Relaxed crystal structures

Mg2SbSeI5 (Cm), relaxed in rev-vdW-DF2:
{"group": "Cm", "cell": {"a": 21.796, "b": 4.142, "c": 8.367, "beta": 124.97}, "sites": [["Sb", "2a", 0, 0, 0], ["Mg", "2a", 0.6676, 0, -0.0409], ["Mg", "2a", 0.3407, 0, -0.0171], ["Se", "2a", 0.4916, 0, 0.2043], ["I", "2a", 0.5073, 0, 0.7087], ["I", "2a", 0.1732, 0, 0.2231], ["I", "2a", 0.8339, 0, 0.2167], ["I", "2a", 0.174, 0, 0.7246], ["I", "2a", 0.8311, 0, 0.7131]]}

Sc3SbI6 (P-6), relaxed in rev-vdW-DF2:
{"group": "P-6", "cell": {"a": 10.452, "c": 4.068}, "sites": [["Sb", "1a", 0, 0, 0], ["Sc", "3k", 0.227, 0.0592, 0.5], ["I", "3j", 0.4402, 0.1069, 0], ["I", "3k", 0.6486, 0.9095, 0.5]]}

Lu2SbSe2I5 (Pm), relaxed in rev-vdW-DF2:
{"group": "Pm", "cell": {"a": 10.527, "b": 4.034, "c": 10.506, "beta": 120.11}, "sites": [["Se", "1a", 0, 0, 0], ["Se", "1a", 0.466, 0, 0.1145], ["Sb", "1b", 0.2858, 0.5, 0.0746], ["Lu", "1b", 0.9544, 0.5, 0.1679], ["Lu", "1b", 0.8475, 0.5, 0.7806], ["I", "1b", 0.6487, 0.5, 0.9073], ["I", "1a", 0.888, 0, 0.3292], ["I", "1a", 0.6717, 0, 0.5573], ["I", "1b", 0.2709, 0.5, 0.3742], ["I", "1b", 0.099, 0.5, 0.7296]]}

Lu2SbSe3I3 (Cm), relaxed in rev-vdW-DF2:
{"group": "Cm", "cell": {"a": 17.304, "b": 4.135, "c": 8.873, "beta": 105.8}, "sites": [["Sb", "2a", 0, 0, 0], ["Lu", "2a", 0.6715, 0, 0.3413], ["Lu", "2a", 0.3342, 0, 0.2], ["Se", "2a", 0.4985, 0, 0.2232], ["Se", "2a", 0.1653, 0, 0.1236], ["Se", "2a", 0.8355, 0, 0.3996], ["I", "2a", 0.4956, 0, 0.7443], ["I", "2a", 0.1604, 0, 0.5768], ["I", "2a", 0.8124, 0, 0.9296]]}

Sc3SbI6 (Cm), relaxed in rev-vdW-DF2:
{"group": "Cm", "cell": {"a": 21.079, "b": 4.069, "c": 10.51, "beta": 121.52}, "sites": [["Sb", "2a", 0, 0, 0], ["Sc", "2a", 0.6154, 0, 0.0754], ["Sc", "2a", 0.4634, 0, 0.1549], ["Sc", "2a", 0.4195, 0, 0.7674], ["I", "2a", 0.2254, 0, 0.1439], ["I", "2a", 0.9344, 0, 0.3103], ["I", "2a", 0.8407, 0, 0.549], ["I", "2a", 0.3197, 0, 0.8806], ["I", "2a", 0.5536, 0, 0.7543], ["I", "2a", 0.6232, 0, 0.3596]]}

Lu2SbSe3I3 (Cm), relaxed in rev-vdW-DF2:
{"group": "Cm", "cell": {"a": 17.459, "b": 4.137, "c": 8.64, "beta": 103.21}, "sites": [["Lu", "2a", 0, 0, 0], ["Sb", "2a", 0.6731, 0, 0.3338], ["Lu", "2a", 0.3307, 0, 0.1823], ["Se", "2a", 0.4903, 0, 0.2092], ["Se", "2a", 0.1652, 0, 0.0975], ["Se", "2a", 0.8316, 0, 0.3936], ["I", "2a", 0.4962, 0, 0.7473], ["I", "2a", 0.1647, 0, 0.5891], ["I", "2a", 0.82, 0, 0.9107]]}

Lu2SbSe3I3 (Cm), relaxed in rev-vdW-DF2:
{"group": "Cm", "cell": {"a": 17.538, "b": 4.106, "c": 8.756, "beta": 105.37}, "sites": [["Lu", "2a", 0, 0, 0], ["Lu", "2a", 0.6663, 0, 0.3349], ["Sb", "2a", 0.334, 0, 0.2051], ["Se", "2a", 0.4996, 0, 0.2168], ["Se", "2a", 0.1648, 0, 0.1174], ["Se", "2a", 0.8342, 0, 0.415], ["I", "2a", 0.5014, 0, 0.7528], ["I", "2a", 0.163, 0, 0.5791], ["I", "2a", 0.824, 0, 0.9102]]}

Sr2SbI3 (C2/m), relaxed in rev-vdW-DF2:
{"group": "C2/m", "cell": {"a": 22.245, "b": 4.47, "c": 16.142, "beta": 137.03}, "sites": [["Sb", "4i", 0.7555, 0, 0.9439], ["Sr", "4i", 0.4275, 0, 0.0647], ["Sr", "4i", 0.1064, 0, 0.7202], ["I", "4i", 0.0428, 0, 0.291], ["I", "4i", 0.2699, 0, 0.7659], ["I", "2a", 0, 0, 0], ["I", "2d", 0, 0.5, 0.5]]}
